Relaxed structures: P42/mnm TiO2(100) on P4/nmm ThOTe(001)

4 cells of TiO2(100) on 3 of ThOTe(001), with [001] along [110]; the film is strained by −1.2% and −4.5% in the plane and +3.6% along its normal. The learned potential PET-MAD placed the film on the substrate, for up to three pairs of terminations. DFT then relaxed up to 6 Å on each side of the interface, with the rest of the substrate held and the rest of the film rigid, and the same atoms of each slab alone.

The interface (82 O, 18 Te, 18 Th and 32 Ti atoms), relaxed in r2SCAN+rVV10:
150
Lattice="4.1307 4.1307 0 -8.2614 4.1307 0 0 0 56" pbc="T T F"
Te -6.199 4.131 7.01
Te -2.068 4.131 7.01
Te 2.063 4.131 7.01
Th -0.004 2.065 8.561
Th -4.134 6.196 8.561
Th -0.004 6.196 8.561
O -2.066 2.066 9.803
O 2.065 2.066 9.803
O -4.131 4.13 9.802
O 0 4.13 9.802
O 4.131 4.13 9.802
O -2.066 6.196 9.803
Th -6.199 4.132 11.07
Th -2.068 4.132 11.07
Th 2.063 4.132 11.07
Te -4.131 2.065 12.538
Te 0 2.065 12.538
Te -4.131 6.196 12.538
Te -6.196 4.131 14.666
Te -2.065 4.131 14.666
Te 2.065 4.131 14.666
Th -4.131 2.065 16.154
Th 0 2.065 16.154
Th -4.131 6.196 16.154
O 0 0 17.435
O -2.065 2.065 17.435
O 2.065 2.065 17.435
O -4.131 4.131 17.435
O 0 4.131 17.435
O -2.065 6.196 17.435
Th -6.196 4.131 18.716
Th -2.065 4.131 18.716
Th 2.065 4.131 18.716
Te -4.131 2.065 20.204
Te 0 2.065 20.204
Te -4.131 6.196 20.204
Te -6.196 4.131 22.332
Te -2.065 4.131 22.332
Te 2.065 4.131 22.332
Th -4.131 2.065 23.798
Th 0.001 2.065 23.817
Th -4.132 6.197 23.805
O -2.082 2.074 25.069
O -4.128 4.125 25.093
O -0.008 4.147 25.069
O -6.186 6.192 25.052
O -2.059 6.194 25.092
O -4.126 8.251 25.053
Th -6.194 4.129 26.341
Th -2.068 4.134 26.34
Th 2.066 4.13 26.324
Te 0.007 2.058 27.815
Te -4.159 6.224 27.91
Te 0.02 6.176 27.958
O -1.196 1.187 30.692
O 0.877 3.26 30.693
O -4.291 4.305 30.691
O -2.241 6.354 30.691
Ti 0.259 1.805 31.638
Ti -4.902 2.835 31.603
Ti 2.327 3.868 31.634
Ti -2.84 4.904 31.647
O -3.023 3.02 32.363
O -0.957 5.086 32.363
O -6.124 6.116 32.369
O -4.052 8.187 32.369
O -0.501 2.565 33.121
O -5.661 3.594 33.109
O 1.564 4.63 33.123
O -3.598 5.662 33.131
Ti -2.289 2.286 33.919
Ti -0.221 4.353 33.919
Ti -5.384 5.379 33.92
Ti -3.314 7.449 33.921
O -1.88 3.943 34.777
O -7.04 4.973 34.78
O 0.186 6.009 34.778
O -4.976 7.04 34.778
O -1.362 1.361 35.448
O 0.702 3.426 35.448
O -4.46 4.457 35.449
O -2.394 6.524 35.449
Ti 0.308 1.75 36.309
Ti -4.855 2.782 36.309
Ti 2.373 3.815 36.309
Ti -2.79 4.848 36.309
O -0.084 0.084 37.201
O 1.981 2.149 37.201
O -3.182 3.182 37.201
O -1.117 5.247 37.201
O -0.603 2.669 37.793
O -5.766 3.702 37.793
O 1.463 4.734 37.793
O -3.701 5.767 37.793
Ti -2.274 2.266 38.684
Ti -0.209 4.331 38.684
Ti -5.372 5.364 38.684
Ti -3.307 7.429 38.684
O -1.877 3.937 39.577
O -7.041 4.97 39.577
O 0.188 6.003 39.577
O -4.976 7.035 39.577
O -1.36 1.354 40.169
O 0.705 3.419 40.169
O -4.458 4.452 40.169
O -2.393 6.517 40.169
Ti 0.308 1.75 41.06
Ti -4.855 2.782 41.06
Ti 2.373 3.815 41.06
Ti -2.79 4.848 41.06
O -0.084 0.084 41.952
O 1.981 2.149 41.952
O -3.182 3.182 41.952
O -1.117 5.247 41.952
O -0.603 2.669 42.544
O -5.766 3.702 42.544
O 1.463 4.734 42.544
O -3.701 5.767 42.544
Ti -2.274 2.266 43.435
Ti -0.209 4.331 43.435
Ti -5.372 5.364 43.435
Ti -3.307 7.429 43.435
O -1.86 3.929 44.313
O -7.024 4.961 44.313
O 0.205 5.994 44.313
O -4.958 7.027 44.313
O -1.345 1.347 44.961
O 0.721 3.412 44.961
O -4.443 4.445 44.961
O -2.377 6.51 44.961
Ti 0.287 1.77 45.832
Ti -4.877 2.803 45.832
Ti 2.352 3.835 45.832
Ti -2.811 4.868 45.832
O -3.09 3.092 46.659
O -1.025 5.158 46.659
O -6.189 6.19 46.659
O -4.123 8.256 46.659
O -0.441 2.51 47.38
O -5.604 3.543 47.38
O 1.625 4.575 47.38
O -3.538 5.608 47.38
Ti -2.327 2.318 48.131
Ti -0.262 4.383 48.131
Ti -5.425 5.416 48.131
Ti -3.36 7.481 48.131
O -1.688 3.749 49.092
O -6.851 4.782 49.092
O 0.378 5.814 49.092
O -4.786 6.847 49.092

The strained slab of P42/mnm TiO2(100) alone (64 O and 32 Ti atoms), relaxed in r2SCAN+rVV10:
96
Lattice="4.1307 4.1307 0 -8.2614 4.1307 0 0 0 32" pbc="T T F"
O -1.18 1.178 6.78
O 0.885 3.244 6.78
O -4.278 4.276 6.78
O -2.213 6.341 6.78
Ti 0.246 1.817 7.741
Ti -4.917 2.849 7.741
Ti 2.312 3.882 7.741
Ti -2.852 4.915 7.741
O -3.039 3.037 8.494
O -0.974 5.103 8.495
O -6.137 6.136 8.494
O -4.072 8.201 8.495
O -0.517 2.581 9.228
O -5.681 3.614 9.228
O 1.548 4.646 9.228
O -3.615 5.679 9.228
Ti -2.299 2.297 10.04
Ti -0.235 4.363 10.042
Ti -5.397 5.396 10.041
Ti -3.332 7.461 10.041
O -1.887 3.95 10.907
O -7.05 4.983 10.907
O 0.179 6.015 10.907
O -4.984 7.048 10.907
O -1.37 1.368 11.569
O 0.695 3.433 11.569
O -4.468 4.466 11.569
O -2.403 6.531 11.569
Ti 0.296 1.761 12.436
Ti -4.867 2.793 12.436
Ti 2.362 3.826 12.436
Ti -2.802 4.859 12.436
O -0.096 0.095 13.328
O 1.969 2.16 13.328
O -3.194 3.193 13.328
O -1.129 5.258 13.328
O -0.614 2.68 13.92
O -5.778 3.713 13.92
O 1.451 4.745 13.92
O -3.713 5.778 13.92
Ti -2.286 2.277 14.811
Ti -0.22 4.342 14.811
Ti -5.384 5.375 14.811
Ti -3.318 7.44 14.811
O -1.889 3.949 15.704
O -7.053 4.981 15.704
O 0.176 6.014 15.704
O -4.987 7.046 15.704
O -1.372 1.365 16.296
O 0.693 3.43 16.296
O -4.47 4.463 16.296
O -2.405 6.529 16.296
Ti 0.296 1.761 17.187
Ti -4.867 2.793 17.187
Ti 2.362 3.826 17.187
Ti -2.802 4.859 17.187
O -0.096 0.095 18.079
O 1.969 2.16 18.079
O -3.194 3.193 18.079
O -1.129 5.258 18.079
O -0.614 2.68 18.671
O -5.778 3.713 18.671
O 1.451 4.745 18.671
O -3.713 5.778 18.671
Ti -2.286 2.277 19.562
Ti -0.22 4.342 19.562
Ti -5.384 5.375 19.562
Ti -3.318 7.44 19.562
O -1.872 3.94 20.44
O -7.035 4.972 20.44
O 0.193 6.005 20.44
O -4.97 7.038 20.44
O -1.357 1.358 21.088
O 0.709 3.423 21.088
O -4.455 4.456 21.088
O -2.389 6.521 21.088
Ti 0.275 1.781 21.959
Ti -4.888 2.814 21.959
Ti 2.34 3.846 21.959
Ti -2.823 4.879 21.959
O -0.004 0.005 22.786
O 2.061 2.071 22.786
O -3.102 3.103 22.786
O -1.037 5.169 22.786
O -0.452 2.521 23.507
O -5.616 3.554 23.507
O 1.613 4.587 23.507
O -3.55 5.619 23.507
Ti -2.339 2.329 24.258
Ti -0.273 4.394 24.258
Ti -5.437 5.427 24.258
Ti -3.371 7.492 24.258
O -1.699 3.76 25.219
O -6.863 4.793 25.219
O 0.366 5.825 25.219
O -4.797 6.858 25.219
